Relaxed surfaces of Pd5In2Zn2 (P4/mmm)

Miller indices refer to the conventional cell with roughly a = 8.9 Å, c = 3.6 Å. A slab's termination, or an adsorbate's site, needn't be the most stable one. Unless it was free, the lattice is the bulk crystal's, which may come from another functional.

A (301) slab (20 In, 50 Pd and 20 Zn atoms), relaxed in r2SCAN:
90
Lattice="8.7662 0 0 0 14.0448 0 0 0 23.6037" pbc="T T F"
In 2.783 8.828 6.948
In 5.984 8.828 6.948
In 0 4.127 6.964
In 0 13.579 7.029
Pd 0 8.814 7.194
Pd 1.488 11.289 7.17
Pd 7.278 11.289 7.17
Zn 3.015 13.56 7.223
Zn 5.751 13.56 7.223
Pd 4.383 11.217 7.262
Pd 1.541 1.873 7.412
Pd 7.225 1.873 7.412
Zn 3.018 4.128 7.365
Zn 5.748 4.128 7.365
Pd 1.57 6.351 7.377
Pd 7.196 6.351 7.377
Pd 4.383 1.834 7.497
Pd 4.383 6.49 7.48
Pd 1.502 13.844 9.407
Pd 7.265 13.844 9.407
In 0 6.833 9.458
Pd 1.553 9.035 9.496
Pd 7.213 9.035 9.496
Pd 4.383 9.068 9.539
Pd 0 11.445 9.478
In 2.828 11.449 9.467
In 5.939 11.449 9.467
Pd 4.383 13.857 9.52
In 0 2.098 9.632
Zn 2.968 2.198 9.586
Zn 5.798 2.198 9.586
Pd 1.515 4.476 9.57
Pd 4.383 4.503 9.626
Pd 7.251 4.476 9.57
Zn 2.971 6.788 9.597
Zn 5.795 6.788 9.597
In 0 9.633 11.665
Pd 0 0.244 11.802
In 2.81 0.244 11.802
In 5.957 0.244 11.802
Pd 4.383 2.643 11.806
Pd 1.538 2.661 11.794
Pd 7.229 2.661 11.794
Zn 2.978 4.981 11.822
Zn 5.789 4.981 11.822
Pd 1.524 7.266 11.802
Pd 4.383 7.266 11.802
Pd 7.242 7.266 11.802
Zn 2.978 9.551 11.782
Zn 5.789 9.551 11.782
Pd 1.538 11.871 11.81
Pd 4.383 11.89 11.798
Pd 7.229 11.871 11.81
In 0 4.9 11.939
Zn 2.971 7.745 14.006
Zn 5.795 7.745 14.006
Pd 4.383 10.03 13.977
Pd 1.515 10.056 14.034
Pd 7.251 10.056 14.034
Zn 2.968 12.335 14.018
Zn 5.798 12.335 14.018
In 0 12.435 13.972
Pd 4.383 0.676 14.084
Pd 0 3.088 14.125
In 2.828 3.084 14.137
In 5.939 3.084 14.137
Pd 1.553 5.498 14.108
Pd 4.383 5.465 14.065
Pd 7.213 5.498 14.108
In 0 7.7 14.146
Pd 1.502 0.689 14.197
Pd 7.265 0.689 14.197
Pd 4.383 8.042 16.123
Pd 4.383 12.699 16.107
Pd 1.57 8.181 16.227
Pd 7.196 8.181 16.227
Zn 3.018 10.405 16.239
Zn 5.748 10.405 16.239
Pd 1.541 12.66 16.191
Pd 7.225 12.66 16.191
Pd 4.383 3.315 16.342
Zn 3.015 0.972 16.381
Zn 5.751 0.972 16.381
Pd 1.488 3.243 16.434
Pd 7.278 3.243 16.434
Pd 0 5.719 16.41
In 0 0.954 16.574
In 0 10.406 16.64
In 2.783 5.705 16.656
In 5.984 5.705 16.656

A (110) slab (8 In, 20 Pd and 8 Zn atoms), relaxed in r2SCAN:
36
Lattice="3.6577 0 0 0 12.3973 0 0 0 24.9095" pbc="T T F"
In 0 2.068 7.167
In 0 10.329 7.167
Pd 1.829 0 7.278
Pd 1.829 4.27 7.485
Zn 0 6.199 7.49
Pd 1.829 8.127 7.485
Pd 0 0 9.302
Pd 1.829 2.157 9.311
Pd 1.829 10.241 9.311
Zn 0 4.206 9.371
Zn 0 8.191 9.371
Pd 1.829 6.199 9.496
In 0 2.009 11.341
In 0 10.388 11.341
Pd 1.829 4.153 11.389
Zn 0 6.199 11.405
Pd 1.829 8.244 11.389
Pd 1.829 0 11.476
Pd 1.829 6.199 13.434
Zn 0 0 13.504
Pd 1.829 2.045 13.52
Pd 1.829 10.352 13.52
In 0 4.19 13.568
In 0 8.207 13.568
Pd 1.829 0 15.414
Zn 0 1.992 15.538
Zn 0 10.405 15.538
Pd 1.829 4.042 15.599
Pd 0 6.199 15.608
Pd 1.829 8.355 15.599
Zn 0 0 17.42
Pd 1.829 1.928 17.425
Pd 1.829 10.469 17.425
Pd 1.829 6.199 17.631
In 0 4.131 17.742
In 0 8.267 17.742

A (201) slab (16 In, 40 Pd and 16 Zn atoms), relaxed in r2SCAN with the first 27 atoms held:
72
Lattice="8.7662 0 0 0 11.4176 0 0 0 25.4802" pbc="T T F"
In 0 2.503 10.815
Zn 2.99 2.392 10.908
Zn 5.776 2.392 10.908
Pd 1.545 4.672 11.387
Pd 4.383 4.681 11.379
Pd 7.221 4.672 11.387
Pd 0 7.031 11.801
In 2.845 7.031 11.801
In 5.922 7.031 11.801
Pd 1.545 9.389 12.215
Pd 4.383 9.38 12.222
Pd 7.221 9.389 12.215
Zn 2.99 0.252 12.694
Zn 5.776 0.252 12.694
In 0 0.141 12.787
Pd 1.534 2.494 13.205
Pd 4.383 2.494 13.205
Pd 7.232 2.494 13.205
In 0 4.847 13.623
Zn 2.99 4.735 13.717
Zn 5.776 4.735 13.717
Pd 1.545 7.016 14.195
Pd 4.383 7.025 14.188
Pd 7.221 7.016 14.195
Pd 0 9.374 14.609
In 2.845 9.374 14.609
In 5.922 9.374 14.609
In 0 7.258 7.234
In 0 0.356 7.715
Pd 1.525 9.55 7.839
Pd 7.241 9.55 7.839
Pd 4.383 9.604 7.931
Zn 2.993 0.315 8.168
Zn 5.773 0.315 8.168
Pd 1.532 2.395 8.64
Pd 7.234 2.395 8.64
Pd 4.383 2.497 8.751
In 2.807 4.788 8.76
In 5.96 4.788 8.76
Pd 0 4.807 8.864
Pd 1.548 7.068 9.429
Pd 7.218 7.068 9.429
Pd 4.383 7.046 9.472
In 0 9.261 10.022
Zn 2.966 9.317 9.967
Zn 5.8 9.317 9.967
Pd 1.52 0.171 10.42
Pd 4.383 0.164 10.448
Pd 7.246 0.171 10.42
Pd 4.383 0.257 14.985
Pd 1.541 0.288 15.07
Pd 7.225 0.288 15.07
Zn 2.974 2.454 15.434
Zn 5.792 2.454 15.434
In 0 2.458 15.525
Pd 4.383 4.751 15.932
Pd 1.541 4.696 15.977
Pd 7.225 4.696 15.977
Zn 2.989 6.873 16.52
Zn 5.778 6.873 16.52
In 0 6.787 16.686
Pd 4.383 9.071 16.843
Pd 1.501 8.955 16.883
Pd 7.265 8.955 16.883
Pd 0 11.233 17.323
Pd 4.383 1.985 17.534
Pd 1.533 2.141 17.608
Pd 7.233 2.141 17.608
In 2.772 11.177 17.693
In 5.994 11.177 17.693
Zn 3.006 4.097 17.973
Zn 5.761 4.097 17.973

A (211) slab (16 In, 40 Pd and 16 Zn atoms), relaxed in r2SCAN with the first 30 atoms held:
72
Lattice="9.4987 0 0 -2.817 11.0647 0 0 0 25.0377" pbc="T T F"
In 1.217 2.728 10.712
Pd -0.687 4.677 10.71
Pd 4.562 8.262 10.714
Pd 3.341 0.845 10.78
In 6.682 6.373 10.783
Zn 2.514 10.053 10.757
Pd 1.932 5.335 11.583
Zn -0.058 7.191 11.607
Pd -2.106 8.982 11.65
In 5.273 10.871 11.58
Pd 5.96 1.502 11.653
In 4.056 3.451 11.651
Pd 4.551 6.011 12.442
Pd 6.682 4.119 12.519
Zn 2.514 7.845 12.457
Pd 0.524 9.652 12.519
Zn 1.351 0.393 12.581
Pd 8.812 2.228 12.596
Zn 3.922 1.048 13.431
In -0.192 4.788 13.387
Pd 7.404 6.737 13.385
Pd 3.153 10.321 13.388
Pd 1.932 2.904 13.455
In 5.273 8.433 13.458
In 6.682 1.866 14.255
Pd 4.551 3.562 14.328
In 2.648 5.511 14.325
Pd 0.524 7.394 14.257
Zn -1.466 9.25 14.281
Pd 5.985 11.042 14.324
Pd 9.385 0.417 7.427
Zn 1.08 7.832 7.504
Pd -0.75 9.531 7.462
In 2.522 1.043 7.851
In 7.905 4.523 8.022
Pd 0.619 2.999 8.14
Zn 3.715 8.254 8.233
Pd 5.802 6.392 8.275
Pd 1.805 10.125 8.331
In 6.493 8.918 8.569
In 5.483 1.591 8.743
Zn 1.283 5.287 8.932
Pd 3.286 3.402 9.033
Pd -0.817 7.044 8.993
Pd 4.459 10.607 9.029
Pd 8.044 2.105 9.708
Pd 5.962 3.971 9.808
Zn 3.856 5.816 9.779
Pd 1.878 7.615 9.919
Pd 0.711 0.141 9.955
Zn -0.146 9.473 9.957
Pd 1.985 0.626 15.106
Zn 1.183 9.827 15.064
Zn -0.051 2.442 15.154
Pd 7.409 4.286 15.239
Pd 5.345 6.135 15.254
Pd 3.187 8.082 15.264
Pd 4.667 1.23 16.04
Pd 6.04 8.726 15.994
Zn 2.677 3.048 16.084
Pd 0.573 4.876 16.069
In -1.631 6.695 16.279
In 4.003 10.419 16.458
Pd -0.815 9.251 16.712
Pd 7.523 1.898 16.809
Pd 3.256 5.422 16.879
Zn -2.74 11.057 16.869
In 5.434 3.77 17.012
In 1.302 7.31 17.177
Pd 0.767 2.325 17.488
Pd 1.678 9.926 17.528
Zn 2.656 0.601 17.606
